Relaxed structures: F-43m CdTe(110) on Fd-3m Si(110)

3 cells of CdTe(110) on 4 of Si(110), with [1-1-2] along [1-10]; the film is strained by −3.9% and −3.9% in the plane and +4.2% along its normal. The learned potential PET-MAD placed the film on the substrate, for up to three pairs of terminations. DFT then relaxed up to 6 Å on each side of the interface, with the rest of the substrate held and the rest of the film rigid, and the same atoms of each slab alone.

The interface (30 Cd, 8 H, 96 Si and 30 Te atoms), relaxed in r2SCAN+rVV10:
164
Lattice="7.6806 0 0 0 10.862 0 0 0 60.48" pbc="T T F"
H 0.008 2.223 7.021
H 3.848 2.223 7.021
H 1.932 4.58 7.021
H 5.772 4.58 7.021
H 0.008 7.654 7.021
H 3.848 7.654 7.021
H 1.932 10.011 7.021
H 5.772 10.011 7.021
Si 1.927 0.02 8.237
Si 5.768 0.02 8.237
Si 0.008 1.355 8.238
Si 3.849 1.355 8.238
Si 1.927 5.451 8.237
Si 5.768 5.451 8.237
Si 0.008 6.786 8.238
Si 3.849 6.786 8.238
Si 0.006 2.723 10.137
Si 3.846 2.723 10.137
Si 1.927 4.077 10.136
Si 5.767 4.077 10.136
Si 0.006 8.154 10.137
Si 3.846 8.154 10.137
Si 1.927 9.508 10.136
Si 5.767 9.508 10.136
Si 0.004 1.359 12.05
Si 3.844 1.359 12.05
Si 0.004 6.79 12.05
Si 3.844 6.79 12.05
Si 1.922 0.004 12.051
Si 5.763 0.004 12.051
Si 1.922 5.435 12.051
Si 5.763 5.435 12.051
Si 0 2.716 13.965
Si 3.84 2.716 13.965
Si 1.92 4.073 13.965
Si 5.76 4.073 13.965
Si 0 8.146 13.965
Si 3.84 8.146 13.965
Si 1.92 9.504 13.965
Si 5.76 9.504 13.965
Si 1.92 0 15.885
Si 5.76 0 15.885
Si 0 1.358 15.885
Si 3.84 1.358 15.885
Si 1.92 5.431 15.885
Si 5.76 5.431 15.885
Si 0 6.789 15.885
Si 3.84 6.789 15.885
Si 0 2.716 17.805
Si 3.84 2.716 17.805
Si 1.92 4.073 17.805
Si 5.76 4.073 17.805
Si 0 8.146 17.805
Si 3.84 8.146 17.805
Si 1.92 9.504 17.805
Si 5.76 9.504 17.805
Si 1.92 0 19.725
Si 5.76 0 19.725
Si 0 1.358 19.725
Si 3.84 1.358 19.725
Si 1.92 5.431 19.725
Si 5.76 5.431 19.725
Si 0 6.789 19.725
Si 3.84 6.789 19.725
Si 0 2.716 21.645
Si 3.84 2.716 21.645
Si 1.92 4.073 21.645
Si 5.76 4.073 21.645
Si 0 8.146 21.645
Si 3.84 8.146 21.645
Si 1.92 9.504 21.645
Si 5.76 9.504 21.645
Si 1.92 0 23.565
Si 5.76 0 23.565
Si 0 1.358 23.565
Si 3.84 1.358 23.565
Si 1.92 5.431 23.565
Si 5.76 5.431 23.565
Si 0 6.789 23.565
Si 3.84 6.789 23.565
Si 3.854 2.785 25.447
Si 5.753 9.458 25.444
Si 0.019 2.757 25.468
Si 1.926 4.123 25.498
Si 5.785 4.128 25.54
Si 3.829 8.105 25.515
Si 7.652 8.077 25.545
Si 1.89 9.44 25.459
Si 3.841 1.302 27.238
Si 1.91 0.026 27.285
Si 5.797 0.015 27.269
Si 7.67 1.401 27.357
Si 1.925 5.421 27.469
Si 3.841 6.819 27.507
Si 5.72 5.415 27.567
Si 0.018 6.784 27.58
Si 3.574 2.508 29.198
Si 2.185 9.652 29.248
Si 5.59 3.774 29.337
Si 1.734 3.958 29.296
Si 0.142 8.44 29.328
Si 5.858 9.725 29.268
Si 7.551 2.529 29.422
Si 4.027 8.246 29.382
Cd 6.803 0.584 30.965
Te 2.729 0.699 31.02
Cd 2.446 4.844 31.509
Cd 4.865 7.498 31.643
Te 5.297 4.687 31.736
Te 7.638 8.186 31.871
Cd 3.767 0.026 33.834
Te 6.479 0.669 33.834
Cd 6.324 3.398 34.036
Te 1.336 4.182 33.97
Cd 1.197 6.94 34.055
Te 3.735 8.1 34.108
Te 2.627 0.808 36.363
Cd 2.536 3.59 36.364
Te 5.188 4.429 36.363
Cd 5.096 7.211 36.364
Te 0.067 8.05 36.363
Cd 7.656 10.832 36.364
Te 6.468 0.808 38.767
Cd 6.376 3.59 38.768
Te 1.347 4.429 38.767
Cd 1.255 7.211 38.768
Te 3.907 8.05 38.767
Cd 3.816 10.832 38.768
Te 2.627 0.808 41.171
Cd 2.536 3.59 41.172
Te 5.188 4.429 41.171
Cd 5.096 7.211 41.172
Te 0.067 8.05 41.171
Cd 7.656 10.832 41.172
Te 6.468 0.808 43.574
Cd 6.376 3.59 43.575
Te 1.347 4.429 43.574
Cd 1.255 7.211 43.575
Te 3.907 8.05 43.574
Cd 3.816 10.832 43.575
Te 2.627 0.808 45.978
Cd 2.536 3.59 45.979
Te 5.188 4.429 45.978
Cd 5.096 7.211 45.979
Te 0.067 8.05 45.978
Cd 7.656 10.832 45.979
Te 6.468 0.808 48.382
Cd 6.376 3.59 48.383
Te 1.347 4.429 48.382
Cd 1.255 7.211 48.383
Te 3.907 8.05 48.382
Cd 3.816 10.832 48.383
Te 2.565 0.851 50.708
Te 5.125 4.471 50.708
Te 0.005 8.092 50.708
Cd 7.572 0.028 50.882
Cd 2.452 3.648 50.882
Cd 5.012 7.269 50.882
Cd 6.781 3.313 52.573
Cd 1.66 6.934 52.573
Cd 4.221 10.555 52.573
Te 6.627 0.706 53.427
Te 1.506 4.326 53.427
Te 4.067 7.947 53.427

The strained slab of F-43m CdTe(110) alone (30 Cd and 30 Te atoms), relaxed in r2SCAN+rVV10:
60
Lattice="7.6806 0 0 0 10.862 0 0 0 35.84" pbc="T T F"
Te 2.758 0.753 6.865
Te 5.319 4.375 6.864
Te 0.198 7.995 6.863
Cd 2.913 3.361 7.724
Cd 5.473 6.982 7.722
Cd 0.352 10.603 7.722
Cd 3.705 0.075 9.409
Cd 6.265 3.696 9.409
Cd 1.145 7.317 9.409
Te 6.38 0.898 9.586
Te 1.26 4.518 9.587
Te 3.82 8.139 9.586
Cd 7.633 0.014 11.914
Te 2.605 0.853 11.912
Cd 2.513 3.635 11.914
Te 5.165 4.474 11.912
Cd 5.073 7.256 11.914
Te 0.045 8.095 11.912
Cd 3.793 0.014 14.317
Te 6.445 0.853 14.316
Cd 6.353 3.635 14.317
Te 1.325 4.474 14.316
Cd 1.233 7.256 14.317
Te 3.885 8.095 14.316
Cd 7.633 0.014 16.721
Te 2.605 0.853 16.72
Cd 2.513 3.635 16.721
Te 5.165 4.474 16.72
Cd 5.073 7.256 16.721
Te 0.045 8.095 16.72
Cd 3.793 0.014 19.125
Te 6.445 0.853 19.124
Cd 6.353 3.635 19.125
Te 1.325 4.474 19.124
Cd 1.233 7.256 19.125
Te 3.885 8.095 19.124
Cd 7.633 0.014 21.529
Te 2.605 0.853 21.527
Cd 2.513 3.635 21.529
Te 5.165 4.474 21.527
Cd 5.073 7.256 21.529
Te 0.045 8.095 21.527
Cd 3.793 0.014 23.932
Te 6.445 0.853 23.931
Cd 6.353 3.635 23.932
Te 1.325 4.474 23.931
Cd 1.233 7.256 23.932
Te 3.885 8.095 23.931
Te 2.542 0.896 26.257
Te 5.103 4.516 26.257
Te 7.663 8.137 26.257
Cd 7.549 0.073 26.431
Cd 2.429 3.693 26.431
Cd 4.989 7.314 26.431
Cd 6.758 3.358 28.122
Cd 1.638 6.979 28.122
Cd 4.198 10.6 28.122
Te 6.604 0.751 28.977
Te 1.484 4.371 28.977
Te 4.044 7.992 28.977
